Relaxed surfaces of KAs2Cu5NiAl (R3m)

Miller indices refer to the conventional cell with roughly a = 4.1 Å, c = 33.0 Å. A slab's termination, or an adsorbate's site, needn't be the most stable one. Unless it was free, the lattice is the bulk crystal's, which may come from another functional.

A (0001) slab (2 Al, 4 As, 10 Cu, 2 K and 2 Ni atoms), relaxed in r2SCAN with the first 10 atoms held:
20
Lattice="4.062 0 0 0 7.0357 0 0 0 26.7035" pbc="T T F"
Cu 0 0 11.633
Cu 2.031 3.518 11.633
Ni 0 2.345 12.554
Ni 2.031 5.863 12.554
Al 2.031 1.173 13.257
Al 0 4.69 13.257
Cu 0 0 14.111
Cu 2.031 3.518 14.111
Cu 0 2.345 15.041
Cu 2.031 5.863 15.041
K 0 7.03 8.055
As 0 2.371 10.162
As 2.031 5.837 10.171
Cu 2.031 1.175 10.734
Cu 0 4.689 10.735
Cu 2.031 1.169 15.936
Cu 0 4.691 15.934
As 2.031 3.547 16.555
As 0 7.004 16.567
K 0 2.352 18.648

A (11-20) slab (6 Al, 12 As, 30 Cu, 6 K and 6 Ni atoms), relaxed in r2SCAN with the first 20 atoms held:
60
Lattice="7.0357 0 0 2.3452 11.1435 0 0 0 25.7151" pbc="T T F"
K 7.036 0.004 11.842
As 2.345 2.397 11.842
Cu 4.69 2.949 11.842
Cu 7.036 3.856 11.842
Ni 2.345 4.778 11.842
Al 4.69 5.48 11.842
Cu 7.036 6.334 11.842
Cu 2.345 7.264 11.842
Cu 4.69 8.172 11.842
As 7.036 8.778 11.842
K 3.518 0.004 13.873
As 5.863 2.397 13.873
Cu 1.173 2.949 13.873
Cu 3.518 3.856 13.873
Ni 5.863 4.778 13.873
Al 1.173 5.48 13.873
Cu 3.518 6.334 13.873
Cu 5.863 7.264 13.873
Cu 8.208 8.172 13.873
As 3.518 8.778 13.873
K 9.367 11.122 7.211
As 2.124 2.551 7.539
As 7.207 8.579 7.624
Al 4.638 5.511 7.825
Cu 7.034 6.26 7.764
Cu 4.43 3.103 7.897
Cu 7.007 3.835 7.906
Ni 2.347 4.781 7.864
Cu 4.895 7.947 7.907
Cu 2.341 7.232 7.953
K 3.52 0.009 9.486
As 5.856 2.346 9.682
As 3.539 8.858 9.688
Cu 1.201 2.859 9.802
Ni 5.809 4.743 9.842
Al 1.173 5.482 9.814
Cu 8.22 8.359 9.827
Cu 3.445 3.902 9.918
Cu 3.592 6.4 9.88
Cu 6.011 7.24 9.902
Cu 6.963 3.902 15.798
Cu 7.11 6.4 15.835
Cu 2.493 7.24 15.814
Cu 4.719 2.859 15.913
Ni 2.291 4.743 15.873
Al 4.691 5.482 15.901
Cu 4.702 8.359 15.889
As 2.338 2.346 16.033
As 7.057 8.858 16.028
K 0.002 0.009 16.229
Cu 0.912 3.103 17.818
Cu 3.49 3.835 17.809
Cu 5.859 7.232 17.762
Cu 8.413 7.947 17.808
Ni 5.865 4.781 17.851
Al 8.156 5.511 17.891
Cu 3.517 6.26 17.951
As 3.689 8.579 18.092
As 5.642 2.551 18.176
K 5.849 11.122 18.504

A (11-26) slab (6 Al, 12 As, 30 Cu, 6 K and 6 Ni atoms), relaxed in r2SCAN with the first 24 atoms held:
60
Lattice="7.0357 0 0 2.3452 11.8608 0 0 0 27.2864" pbc="T T F"
As 4.69 9.939 11.596
Cu 1.173 4.2 11.666
Cu 7.036 10.458 11.785
As 3.518 4.769 11.874
Cu 2.345 11.31 12.096
Ni 2.345 0.315 12.412
Al 4.69 0.975 12.652
K 5.863 6.995 12.685
Cu 7.036 1.778 12.945
Cu 2.345 2.652 13.263
As 8.208 9.244 13.505
Cu 4.69 3.504 13.574
Cu 3.518 9.762 13.694
As 7.036 4.074 13.782
Cu 5.863 10.615 14.004
Ni 8.208 11.48 14.32
Al 1.173 0.28 14.56
K 2.345 6.299 14.593
Cu 3.518 1.082 14.853
Cu 5.863 1.956 15.172
As 4.69 8.548 15.413
Cu 1.173 2.808 15.482
Cu 7.036 9.067 15.602
As 3.518 3.378 15.69
As 4.509 11.587 7.672
Cu 4.47 0.219 8.172
Cu 7.05 0.815 8.424
K 5.854 8.53 8.382
Ni 2.369 1.738 8.696
Al 4.646 2.503 8.92
Cu 7.09 3.152 9.143
As 8.165 10.626 9.537
Cu 2.418 4.021 9.562
As 7.198 5.414 9.758
Cu 3.494 10.975 9.809
Cu 4.909 4.767 9.864
Cu 3.375 0.07 10.271
Ni 5.745 0.952 10.489
K 2.343 7.7 10.643
Al 1.127 1.582 10.729
Cu 3.504 2.432 11.101
Cu 5.917 3.238 11.419
Cu 2.298 10.029 15.839
Ni 4.677 10.803 16.193
Al 7.063 11.504 16.486
K 5.858 5.592 16.621
Cu 0.12 0.485 16.735
Cu 2.539 1.319 17.003
Cu 3.268 8.476 17.377
Cu 4.744 2.336 17.45
As 8.011 7.864 17.561
As 7.089 2.715 17.748
Cu 5.796 9.211 17.705
Ni 8.184 10.081 18.037
Al 3.457 10.711 18.322
Cu 5.828 11.443 18.649
Cu 5.827 0.559 18.788
K 2.364 4.772 18.9
Cu 1.36 1.164 19.072
As 3.68 1.726 19.538

A (11-23) slab (6 Al, 12 As, 30 Cu, 6 K and 6 Ni atoms), relaxed in r2SCAN with the first 22 atoms held:
60
Lattice="7.0357 0 0 -1.1726 11.3271 0 0 0 27.1195" pbc="T T F"
K 5.863 9.874 11.347
As 2.345 0.902 11.776
Cu 4.69 1.444 11.875
Cu 0 2.337 12.038
Ni 2.345 3.243 12.203
Al 4.69 3.935 12.329
Cu 0 4.775 12.482
Cu 2.345 5.69 12.649
Cu 4.69 6.582 12.812
As 0 7.179 12.92
K 2.345 9.51 13.345
As 5.863 0.537 13.774
Cu 1.173 1.08 13.873
Cu 3.518 1.973 14.036
Ni 5.863 2.879 14.201
Al 1.173 3.57 14.327
Cu 3.518 4.411 14.48
Cu 5.863 5.326 14.647
Cu 1.173 6.218 14.81
As 3.518 6.815 14.918
K 5.863 9.146 15.343
As 2.345 0.173 15.772
As 2.143 1.858 7.618
Cu 4.449 2.36 8.037
Cu -0.012 3.032 8.183
Ni 2.348 4.001 8.292
Al 4.636 4.726 8.389
Cu 0.006 5.443 8.468
K 2.346 10.23 8.577
Cu 2.339 6.383 8.83
As 0.145 7.747 8.772
Cu 4.878 7.095 8.919
As 5.826 1.235 9.653
Cu 1.171 1.691 9.859
Cu 3.414 2.705 10.145
Ni 5.788 3.563 10.23
Al 1.163 4.28 10.337
Cu 3.575 5.186 10.571
Cu 5.998 6.005 10.733
As 3.528 7.652 10.835
Cu 1.181 7.113 10.871
Cu 4.755 0.63 15.882
Cu -0.042 1.705 15.938
Ni 2.318 2.527 16.181
Al 4.712 3.226 16.325
Cu 0.092 4.139 16.433
Cu 2.508 4.996 16.554
Cu 4.722 6.05 16.833
As 0.031 6.513 17.064
K 2.386 8.723 17.5
Cu 0.928 0.454 17.725
Cu 3.48 1.215 17.897
As 4.503 11.174 18.044
Ni 5.848 2.118 18.103
Al 1.098 2.827 18.28
Cu 3.483 3.589 18.46
Cu 5.833 4.548 18.466
Cu 1.354 5.25 18.64
As 3.666 5.85 19.03
K 5.773 8.284 19.628

A (11-23) slab (6 Al, 12 As, 30 Cu, 6 K and 6 Ni atoms), relaxed in r2SCAN with the first 22 atoms held:
60
Lattice="7.0357 0 0 -1.1726 11.3271 0 0 0 27.1239" pbc="T T F"
As 3.518 8.272 11.351
K 5.863 10.602 11.776
As 2.345 1.63 12.205
Cu 4.69 2.173 12.304
Cu 0 3.065 12.467
Ni 2.345 3.972 12.632
Al 4.69 4.663 12.758
Cu 0 5.503 12.911
Cu 2.345 6.418 13.078
Cu 4.69 7.311 13.241
As 0 7.908 13.35
K 2.345 10.238 13.774
As 5.863 1.266 14.203
Cu 1.173 1.809 14.302
Cu 3.518 2.701 14.465
Ni 5.863 3.608 14.63
Al 1.173 4.299 14.756
Cu 3.518 5.139 14.909
Cu 5.863 6.054 15.076
Cu 1.173 6.947 15.239
As 3.518 7.543 15.348
K 5.863 9.874 15.772
K 0.06 0.089 7.508
As 2.151 2.556 8.008
Cu 4.455 3.07 8.451
Cu -0.006 3.781 8.592
Ni 2.362 4.702 8.728
Al 4.641 5.464 8.814
Cu 0.012 6.205 8.911
As 0.134 8.542 9.135
Cu 2.355 7.1 9.238
Cu 4.879 7.869 9.37
K 2.289 11.01 9.623
As 5.844 1.951 10.061
Cu 1.177 2.405 10.271
Cu 3.417 3.402 10.573
Ni 5.781 4.278 10.636
Al 1.146 4.988 10.759
Cu 3.54 5.853 10.977
Cu 5.946 6.695 11.167
Cu 1.128 7.825 11.255
As 2.35 0.812 16.301
Cu 4.717 1.369 16.28
Cu -0.07 2.406 16.368
Ni 2.303 3.207 16.578
Al 4.699 3.954 16.751
Cu 0.09 4.854 16.85
Cu 2.516 5.693 16.988
Cu 4.731 6.782 17.247
As 0.055 7.237 17.463
Cu 0.932 1.237 18.187
Cu 3.494 1.952 18.321
As 5.672 0.648 18.42
Ni 5.866 2.896 18.541
K 2.324 9.493 18.544
Al 1.129 3.582 18.708
Cu 3.515 4.297 18.907
Cu 5.843 5.32 18.878
Cu 1.364 5.978 19.058
As 3.684 6.554 19.42

A (11-29) slab (6 Al, 12 As, 30 Cu, 6 K and 6 Ni atoms), relaxed in r2SCAN with the first 25 atoms held:
60
Lattice="7.0357 0 0 -1.1726 12.7005 0 0 0 27.5315" pbc="T T F"
Cu 3.518 7.493 11.609
Cu 4.69 12.254 11.897
K 2.345 3.934 11.978
Cu 5.863 8.289 12.044
Cu 1.173 0.349 12.332
Ni 1.173 9.097 12.486
As 3.518 0.881 12.623
Al 3.518 9.714 12.823
As 4.69 6.034 13.126
Cu 5.863 10.463 13.233
Cu 0 6.519 13.391
Cu 1.173 11.279 13.679
K 5.863 2.96 13.76
Cu 2.345 7.315 13.826
Cu 3.518 12.075 14.114
Ni 4.69 8.123 14.268
As 5.863 12.607 14.405
Al 0 8.739 14.605
As 1.173 5.06 14.908
Cu 2.345 9.489 15.015
Cu 3.518 5.544 15.173
K 2.345 1.985 15.542
Cu 4.69 10.305 15.461
Cu 5.863 6.34 15.608
Cu 0 11.101 15.896
As 1.003 9.263 7.787
Cu 3.311 9.715 8.308
Cu 5.884 10.221 8.644
Ni 1.211 11.118 9.063
As 4.607 8.026 9.428
Al 3.493 11.855 9.396
K 5.971 4.975 9.668
Cu -1.069 12.422 9.687
Cu -0.059 8.312 9.754
Cu 2.451 0.547 10.247
Cu 2.19 9.149 10.318
Cu 4.884 1.3 10.608
As 0.157 1.86 10.654
Ni 4.562 10.051 10.7
Al -0.055 10.598 11.019
As 1.159 6.988 11.321
Cu 2.312 11.375 11.512
Ni 1.178 7.177 16.014
As 2.356 11.669 16.233
Al 3.556 7.812 16.406
Cu 5.989 8.58 16.777
As 4.476 4.023 16.924
Cu -0.234 4.552 16.867
Cu 1.371 9.399 17.175
K 5.919 0.966 17.345
Cu 2.241 5.295 17.255
Ni 4.628 6.141 17.732
Cu 3.584 10.297 17.773
Al -0.074 6.682 18.074
As 5.926 10.629 18.153
Cu 2.297 7.363 18.507
Cu 4.67 8.326 18.823
Cu 0.207 8.85 19.18
K 1.335 12.184 19.583
As 2.553 9.287 19.768

A (2 1 -3 10) slab (9 Al, 18 As, 45 Cu, 9 K and 9 Ni atoms), relaxed in r2SCAN with the first 32 atoms held:
90
Lattice="10.7472 0 0 1.5353 11.9925 0 0 0 27.5271" pbc="T T F"
As 11.515 6.683 11.751
As 1.535 11.927 12.05
Cu 2.303 0.611 12.258
Cu 4.606 1.618 12.334
Ni 6.909 2.638 12.406
K 9.98 9.539 12.523
Al 9.212 3.454 12.558
Cu 0.768 4.412 12.654
Cu 3.071 5.44 12.722
Cu 5.374 6.447 12.799
As 7.677 7.174 12.986
As 6.909 0.426 13.285
Cu 9.212 1.102 13.493
Cu 0.768 2.109 13.57
Ni 3.071 3.129 13.641
Al 5.374 3.946 13.793
K 6.141 10.03 13.758
Cu 7.677 4.903 13.889
Cu 9.98 5.931 13.957
Cu 1.535 6.938 14.034
As 3.838 7.665 14.222
As 3.071 0.917 14.521
Cu 5.374 1.594 14.729
Cu 7.677 2.6 14.805
Ni 9.98 3.62 14.877
Al 1.535 4.437 15.029
K 2.303 10.522 14.994
Cu 3.838 5.394 15.125
Cu 6.141 6.423 15.193
Cu 8.444 7.429 15.269
As 10.747 8.157 15.457
As 9.98 1.408 15.756
As 1.96 5.048 7.927
Cu 10.421 4.452 7.984
Cu 8.026 3.489 8.09
K 10.954 7.974 8.394
Ni 7.858 1.216 8.89
Al 10.052 2.142 8.874
Cu 1.647 2.96 8.937
As 8.583 5.729 8.941
Cu 3.891 4.059 9.139
Cu 6.31 4.99 9.251
As 9.292 10.998 9.45
K 6.902 8.613 9.632
Cu 11.418 11.892 9.844
Cu 1.518 0.749 9.927
Al 6.109 2.57 9.874
Ni 3.828 1.763 10.014
Cu 2.281 5.577 10.276
Cu 8.431 3.457 10.367
Cu 10.796 4.444 10.35
As 4.632 6.236 10.445
As 5.18 11.539 10.535
Cu 5.973 0.211 10.578
Ni 10.682 2.133 11.206
K 3.077 9.063 11.169
Cu 8.275 1.032 11.265
Al 2.301 3.015 11.328
Cu 4.672 3.944 11.441
Cu 9.162 5.999 11.38
Cu 6.924 4.982 11.613
Cu 3.815 3.079 15.933
Cu 1.585 2.059 16.101
Ni 6.079 4.084 16.106
Al 8.444 4.895 16.252
Cu 10.844 5.903 16.307
Cu 2.529 7.037 16.259
K 9.211 11.011 16.353
Cu 4.813 7.86 17.033
As 7.121 8.535 16.955
As 6.132 1.881 17.073
Cu 10.747 3.599 17.165
Ni 2.306 4.619 17.211
Cu 8.495 2.531 17.261
Al 4.607 5.399 17.565
Cu 6.927 6.289 17.619
Cu 9.238 7.261 17.597
Cu 11.603 8.122 17.682
K 5.387 11.449 17.868
As 2.974 9.087 18.041
Cu 4.413 3.055 18.282
Cu 6.828 3.981 18.421
As 2.143 2.363 18.528
Ni 9.133 4.994 18.525
Al 11.337 5.859 18.713
Cu 2.869 6.843 18.68
K 10.531 0.09 19.121
Cu 11.041 3.552 19.539
Cu 2.668 4.564 19.486
As 8.739 3.057 19.647

A (01-15) slab (4 Al, 8 As, 20 Cu, 4 K and 4 Ni atoms), relaxed in r2SCAN with the first 15 atoms held:
40
Lattice="4.062 0 0 2.031 12.5918 0 0 0 27.7313" pbc="T T F"
Cu 4.062 6.14 11.865
Cu 2.031 3.968 12.047
K 2.031 9.319 12.213
Ni 4.062 2.044 12.36
Cu 4.062 12.472 12.546
As 2.031 6.131 13.185
Cu 4.062 4.245 13.518
Al 2.031 2.12 13.725
Cu 4.062 0.137 14.006
As 4.062 10.891 14.365
Cu 2.031 4.502 14.978
Cu 4.062 2.33 15.16
K 4.062 7.681 15.326
Ni 2.031 0.406 15.473
Cu 2.031 10.834 15.659
As 2.031 1.915 8.045
Cu 4.062 3.354 8.085
Cu 2.031 7.406 8.838
K 4.062 11.165 8.815
Cu 4.062 5.641 9.122
Ni 2.031 3.872 9.293
Cu 4.062 1.367 9.402
As 4.062 7.922 9.833
Al 4.062 3.708 10.624
Cu 2.031 5.874 10.606
Cu 2.031 1.799 10.809
As 2.031 12.496 11.231
As 4.062 4.462 16.401
Cu 2.031 2.743 16.585
Al 4.062 0.416 16.818
Cu 4.062 11.22 17.055
As 2.031 9.074 17.565
Cu 2.031 0.891 18.04
Cu 4.062 2.792 18.174
Ni 2.031 11.144 18.616
K 2.031 5.77 18.719
Cu 4.062 9.5 18.679
Cu 4.062 0.798 19.589
As 2.031 2.505 19.732
Al 4.062 11.772 19.717

A (1 2 -3 11) slab (9 Al, 18 As, 45 Cu, 9 K and 9 Ni atoms), relaxed in r2SCAN with the first 35 atoms held:
90
Lattice="10.7472 0 0 -3.8383 12.1633 0 0 0 27.4567" pbc="T T F"
Cu 0.768 10.367 11.613
Cu 6.141 2.868 11.719
Al -1.535 12.032 11.858
Cu 5.374 9.18 12.062
Cu 0 1.681 12.167
As 8.444 3.246 12.368
Ni 3.071 11.033 12.389
K 3.838 5.771 12.505
Cu 4.606 0.474 12.606
As -0.768 8.32 12.653
Cu -3.071 9.834 12.831
Cu 2.303 2.335 12.937
Al 5.374 11.499 13.076
Cu 1.535 8.647 13.28
Cu 6.909 1.148 13.385
As 4.606 2.713 13.586
Ni -0.768 10.5 13.607
K 0 5.238 13.723
Cu -3.071 12.104 13.825
As 6.141 7.787 13.871
Cu 3.838 9.301 14.049
Cu 9.212 1.802 14.155
Al 1.535 10.966 14.294
Cu -2.303 8.115 14.498
Cu 3.071 0.615 14.603
As 0.768 2.18 14.804
Ni 6.141 9.967 14.825
K 6.909 4.706 14.942
Cu 3.838 11.571 15.043
As 2.303 7.254 15.089
Cu 0 8.768 15.268
Cu 5.374 1.269 15.373
Al -2.303 10.434 15.512
Cu 4.606 7.582 15.716
Cu 9.98 0.083 15.822
As 3.748 10.659 7.711
Cu 1.663 11.858 8.25
K 4.777 7.507 8.422
Cu 5.946 10.978 8.588
Ni 7.775 0.471 8.845
As -0.154 10.238 8.809
Cu 5.342 1.988 9.124
Cu -2.372 11.496 9.319
Al 10.003 1.034 9.496
Cu 3.407 3.833 9.575
As 5.702 4.248 9.63
Cu 2.25 9.976 9.566
K 0.619 7.012 9.723
Cu 7.692 2.699 9.797
Ni 3.766 0.022 9.982
As 6.949 9.421 10.094
Cu 1.616 1.649 10.197
Cu -0.718 3.274 10.507
Cu 4.463 10.81 10.451
Al 6.14 0.29 10.631
Cu -1.489 9.716 10.829
As 1.51 3.915 10.973
Cu 3.88 2.149 11.118
K 7.676 6.328 11.197
Ni 6.836 11.544 11.197
Cu 8.434 0.974 11.418
As 3.063 8.795 11.418
Ni 2.274 9.451 16.011
As 7.682 1.688 16.054
Cu 0.096 11.082 16.224
K 3.072 4.081 16.26
Cu 6.869 8.34 16.367
As -1.588 6.563 16.454
Cu 1.509 0.716 16.611
Al 4.571 9.936 16.745
Cu 0.672 7.115 16.865
Cu 2.505 11.756 17.007
Ni -1.551 8.727 17.282
Cu 6.921 10.608 17.351
As 3.779 1.005 17.452
Cu 3.021 7.688 17.591
K -0.649 3.541 17.664
As 5.061 6.181 17.757
Cu 8.548 0.446 17.879
Al 0.71 9.327 17.912
Cu 7.354 6.742 18.016
Cu -1.477 11.026 18.148
Ni 5.323 8.355 18.367
As 0.127 0.453 18.611
Cu 2.996 9.843 18.699
Cu 1.007 11.565 18.867
K 5.999 2.899 19.023
Al 7.508 9.019 18.967
Cu 5.317 10.653 19.178
As 3.238 11.948 19.704

A (2 1 -3 13) slab (9 Al, 18 As, 45 Cu, 9 K and 9 Ni atoms), relaxed in r2SCAN with the first 31 atoms held:
90
Lattice="10.7472 0 0 -2.303 12.5449 0 0 0 27.4074" pbc="T T F"
K 2.303 10.105 11.925
As 3.071 0.501 12.401
Cu 5.374 1.195 12.541
Cu 7.677 2.204 12.518
Ni 9.98 3.226 12.488
Cu 6.141 6.046 12.527
Cu 8.444 7.055 12.504
Al 1.535 4.054 12.559
Cu 3.838 5.016 12.561
As 0 7.798 12.619
K -1.535 10.716 13.106
As 9.98 1.112 13.582
Cu 1.535 1.805 13.722
Cu 3.838 2.815 13.699
Ni 6.141 3.837 13.669
Al 8.444 4.664 13.74
Cu 0 5.627 13.742
Cu 2.303 6.657 13.708
Cu 4.606 7.666 13.685
As 6.909 8.408 13.801
K 5.374 11.327 14.287
As 6.141 1.722 14.763
Cu 8.444 2.416 14.903
Cu 0 3.425 14.88
Ni 2.303 4.447 14.851
Al 4.606 5.275 14.922
Cu 6.909 6.237 14.923
Cu 9.212 7.267 14.889
Cu 0.768 8.277 14.867
As 3.071 9.019 14.982
K 1.535 11.937 15.468
As 5.037 5.18 7.822
Cu 2.757 4.621 7.906
Cu 0.351 3.668 8.113
As 0.937 5.965 8.76
Al 2.368 2.407 9.018
Cu 4.712 3.198 9.008
Ni 0.175 1.474 9.134
Cu 6.951 4.326 9.111
Cu 9.386 5.268 9.128
K -0.704 8.826 9.177
As 8.508 11.874 9.915
Al 9.168 2.917 9.969
Cu 5.32 5.936 10.106
Cu 2.195 0.263 10.205
Cu 4.579 1.098 10.212
Ni 6.891 2.121 10.198
As 7.682 6.616 10.191
K 6.009 9.542 10.235
Cu 3.094 4.82 10.269
Cu 0.734 3.839 10.386
Cu 9.024 0.637 10.894
As 4.394 12.507 10.923
Cu 1.464 6.461 11.149
Ni 2.997 2.599 11.346
Al 5.36 3.499 11.377
Cu 7.736 4.428 11.407
As 3.787 7.197 11.441
Cu 0.583 1.508 11.514
Cu -0.766 5.477 11.474
Cu 5.606 7.986 15.895
As 2.335 2.33 15.973
Cu 6.9 4.02 15.952
Ni 9.164 5.04 16.026
Cu 3.171 6.866 16.05
Al 0.776 5.873 16.079
Cu 4.678 3.016 16.246
As -0.532 9.589 16.438
Cu 7.908 8.893 16.563
K 8.405 12.505 16.695
Cu 3.086 4.664 17.13
Ni 5.389 5.678 17.074
As 9.228 2.956 17.216
Cu 1.59 8.397 17.185
Cu 3.954 9.259 17.185
Cu 0.83 3.642 17.328
Al 7.695 6.503 17.339
Cu -0.727 7.412 17.297
As 6.087 10.221 17.457
K 6.965 0.724 18.058
Cu 7.49 4.246 18.291
Cu -0.844 5.205 18.333
Ni 1.481 6.231 18.315
Cu 5.969 8.058 18.319
Al 3.687 7.11 18.431
As 5.216 3.583 18.645
Cu 5.75 5.879 19.343
K 2.659 1.675 19.446
Cu 3.367 4.918 19.497
As 1.044 4.473 19.674

A (21-37) slab (8 Al, 16 As, 40 Cu, 8 K and 8 Ni atoms), relaxed in r2SCAN with the first 31 atoms held:
80
Lattice="10.7472 0 0 -5.3736 11.5673 0 0 0 26.2944" pbc="T T F"
Al 5.374 4.447 11.247
Cu 7.677 5.389 11.445
As 3.071 1.358 11.647
Cu -0.768 6.404 11.623
Cu 1.535 7.397 11.806
Cu 5.374 2.009 11.926
K -4.606 10.501 11.862
Cu 7.677 3.002 12.11
As 3.838 8.1 12.071
Ni -0.768 4.008 12.29
Al 1.535 4.804 12.528
Cu 3.838 5.746 12.726
As -0.768 1.715 12.928
Cu 6.141 6.761 12.904
Cu -2.303 7.753 13.087
K 2.303 10.858 13.143
Cu 1.535 2.365 13.207
Cu 3.838 3.358 13.391
As 0 8.457 13.352
Ni 6.141 4.365 13.571
Al -2.303 5.161 13.809
Cu 0 6.102 14.007
As 6.141 2.072 14.209
Cu 2.303 7.117 14.185
Cu 4.606 8.11 14.368
K -1.535 11.214 14.424
Cu 8.444 2.722 14.488
As -3.838 8.813 14.632
Cu 0 3.715 14.672
Ni 2.303 4.721 14.852
Al 4.606 5.517 15.09
K -3.707 9.358 7.757
Cu 0.285 5.287 8.096
Cu 2.662 6.259 8.093
As 4.933 6.885 8.085
Ni 0.164 2.934 8.642
Al 2.35 3.852 8.716
Cu 4.681 4.69 8.878
K 3.112 9.802 8.946
As 0.063 0.674 8.964
Cu 6.914 5.758 9.159
As 0.839 7.406 9.232
Cu -1.453 6.672 9.306
Cu 2.189 1.519 9.453
Cu 4.58 2.379 9.62
Ni 6.897 3.378 9.794
Al -1.57 4.202 9.782
As 6.715 1.119 10.088
Cu 9.043 1.773 10.238
Cu 0.785 5.002 10.339
Cu 3.107 6.033 10.446
Cu 5.343 7.158 10.48
K -0.698 10.142 10.465
As -3.039 7.792 10.731
Cu 0.599 2.533 10.981
Ni 3.011 3.633 11.041
Cu 6.997 6.475 15.227
Cu -1.302 7.612 15.295
As 2.26 2.414 15.563
Cu 4.638 3.049 15.806
Cu 6.904 4.086 15.842
Ni -1.553 5.116 16.01
Cu 0.992 8.304 16.133
As 3.289 9.026 16.185
Al 0.772 5.795 16.433
K -5.183 11.456 16.433
Cu 3.075 6.714 16.609
Cu 5.38 7.663 16.664
Cu -2.99 8.454 16.835
As 9.029 2.698 16.975
Cu 0.579 3.399 16.992
Cu 2.97 4.328 17.159
As -0.867 9.369 17.248
Ni 5.273 5.312 17.361
K 6.625 0.305 17.562
Al 7.474 6.124 17.628
Cu -0.984 7.088 17.675
As 4.892 3.254 18.239
Cu 7.19 3.747 18.192
Cu -1.187 4.735 18.254
